Relaxed crystal structures

ErMgPd (P-62m), relaxed in r2SCAN:
{"group": "P-62m", "cell": {"a": 7.397, "c": 3.984}, "sites": [["Er", "3f", 0.4122, 0, 0], ["Mg", "3g", 0.7546, 0, 0.5], ["Pd", "1a", 0, 0, 0], ["Pd", "2d", "1/3", "2/3", 0.5]]}

LaScPd (Amm2), relaxed in r2SCAN:
{"group": "Amm2", "cell": {"a": 4.269, "b": 12.78, "c": 8.265}, "sites": [["La", "2a", 0, 0, 0], ["La", "4d", 0, 0.2096, 0.3843], ["Sc", "2b", 0.5, 0, 0.3493], ["Sc", "4e", 0.5, 0.1256, 0.6879], ["Pd", "2a", 0, 0, 0.6085], ["Pd", "4e", 0.5, 0.1614, 0.0726]]}

LaScPd (Amm2), no spin, relaxed in r2SCAN:
{"group": "Amm2", "cell": {"a": 4.803, "b": 11.661, "c": 8.023}, "sites": [["La", "2a", 0, 0, 0], ["La", "4d", 0, 0.1966, 0.4026], ["Sc", "2b", 0.5, 0, 0.3228], ["Sc", "4e", 0.5, 0.1357, 0.7058], ["Pd", "2a", 0, 0, 0.6365], ["Pd", "4e", 0.5, 0.1594, 0.0607]]}

Ca2Pd (P-62m), relaxed in r2SCAN:
{"group": "P-62m", "cell": {"a": 7.949, "c": 4.424}, "sites": [["Ca", "3f", 0.4113, 0, 0], ["Ca", "3g", 0.7427, 0, 0.5], ["Pd", "1a", 0, 0, 0], ["Pd", "2d", "1/3", "2/3", 0.5]]}

Sc6FePd2 (P-62m), relaxed in r2SCAN:
{"group": "P-62m", "cell": {"a": 7.016, "c": 4.266}, "sites": [["Sc", "3f", 0.4069, 0, 0], ["Sc", "3g", 0.7504, 0, 0.5], ["Fe", "1a", 0, 0, 0], ["Pd", "2d", "1/3", "2/3", 0.5]]}

Sc6RuPd2 (P-62m), relaxed in r2SCAN:
{"group": "P-62m", "cell": {"a": 7.034, "c": 4.261}, "sites": [["Sc", "3f", 0.4075, 0, 0], ["Sc", "3g", 0.7472, 0, 0.5], ["Ru", "1a", 0, 0, 0], ["Pd", "2d", "1/3", "2/3", 0.5]]}

Er6RuPd2 (P-62m), relaxed in r2SCAN:
{"group": "P-62m", "cell": {"a": 7.295, "c": 4.632}, "sites": [["Er", "3f", 0.4034, 0, 0], ["Er", "3g", 0.7427, 0, 0.5], ["Ru", "1a", 0, 0, 0], ["Pd", "2d", "1/3", "2/3", 0.5]]}

Er6Pd2Pt (P-62m), relaxed in BEEF-vdW:
{"group": "P-62m", "cell": {"a": 7.357, "c": 4.779}, "sites": [["Er", "3f", 0.4042, 0, 0], ["Er", "3g", 0.7398, 0, 0.5], ["Pt", "1a", 0, 0, 0], ["Pd", "2d", "1/3", "2/3", 0.5]]}

Er3Zr3RuPd2 (P-62m), relaxed in r2SCAN:
{"group": "P-62m", "cell": {"a": 7.083, "c": 4.582}, "sites": [["Er", "3f", 0.4115, 0, 0], ["Zr", "3g", 0.7501, 0, 0.5], ["Ru", "1a", 0, 0, 0], ["Pd", "2d", "1/3", "2/3", 0.5]]}

Er6Pd2Si (P-62m), relaxed in BEEF-vdW:
{"group": "P-62m", "cell": {"a": 7.78, "c": 4.227}, "sites": [["Er", "3f", 0.3991, 0, 0], ["Er", "3g", 0.741, 0, 0.5], ["Si", "1a", 0, 0, 0], ["Pd", "2d", "1/3", "2/3", 0.5]]}

Ca6RuPd2 (P-62m), relaxed in r2SCAN:
{"group": "P-62m", "cell": {"a": 7.858, "c": 4.396}, "sites": [["Ca", "3f", 0.4091, 0, 0], ["Ca", "3g", 0.7512, 0, 0.5], ["Ru", "1a", 0, 0, 0], ["Pd", "2d", "1/3", "2/3", 0.5]]}

Li3Ca3RhPd2 (P-62m), relaxed in BEEF-vdW:
{"group": "P-62m", "cell": {"a": 7.214, "c": 4.242}, "sites": [["Ca", "3f", 0.4011, 0, 0], ["Li", "3g", 0.7684, 0, 0.5], ["Rh", "1a", 0, 0, 0], ["Pd", "2d", "1/3", "2/3", 0.5]]}

Li3La3RuPd2 (P-62m), relaxed in BEEF-vdW:
{"group": "P-62m", "cell": {"a": 7.19, "c": 4.519}, "sites": [["La", "3f", 0.3829, 0, 0], ["Li", "3g", 0.7677, 0, 0.5], ["Ru", "1a", 0, 0, 0], ["Pd", "2d", "1/3", "2/3", 0.5]]}

Sr3Ca3RhPd2 (P-62m), relaxed in BEEF-vdW:
{"group": "P-62m", "cell": {"a": 8.233, "c": 4.587}, "sites": [["Sr", "3f", 0.41, 0, 0], ["Ca", "3g", 0.7545, 0, 0.5], ["Rh", "1a", 0, 0, 0], ["Pd", "2d", "1/3", "2/3", 0.5]]}

Sr3Ca3RhPd2 (P-62m), relaxed in r2SCAN:
{"group": "P-62m", "cell": {"a": 8.108, "c": 4.559}, "sites": [["Sr", "3f", 0.4113, 0, 0], ["Ca", "3g", 0.7533, 0, 0.5], ["Rh", "1a", 0, 0, 0], ["Pd", "2d", "1/3", "2/3", 0.5]]}

Sr3Ca3RhPd2 (Pnma), relaxed in r2SCAN:
{"group": "Pnma", "cell": {"a": 8.057, "b": 13.846, "c": 9.378}, "sites": [["Sr", "4c", 0.0253, 0.25, 0.1696], ["Sr", "8d", 0.0234, 0.587, 0.1741], ["Ca", "4c", 0.1414, 0.25, 0.5689], ["Ca", "8d", 0.1472, 0.5866, 0.5613], ["Rh", "4c", 0.272, 0.25, 0.88], ["Pd", "8d", 0.2715, 0.5838, 0.8775]]}

Sr3Ca3RhPd2 (P-6), relaxed in r2SCAN:
{"group": "P-6", "cell": {"a": 8.006, "c": 4.671}, "sites": [["Sr", "3j", 0.4092, -0.0106, 0], ["Ca", "3k", 0.7409, -0.003, 0.5], ["Pd", "1a", 0, 0, 0], ["Rh", "1d", "1/3", "2/3", 0.5], ["Pd", "1f", "2/3", "1/3", 0.5]]}
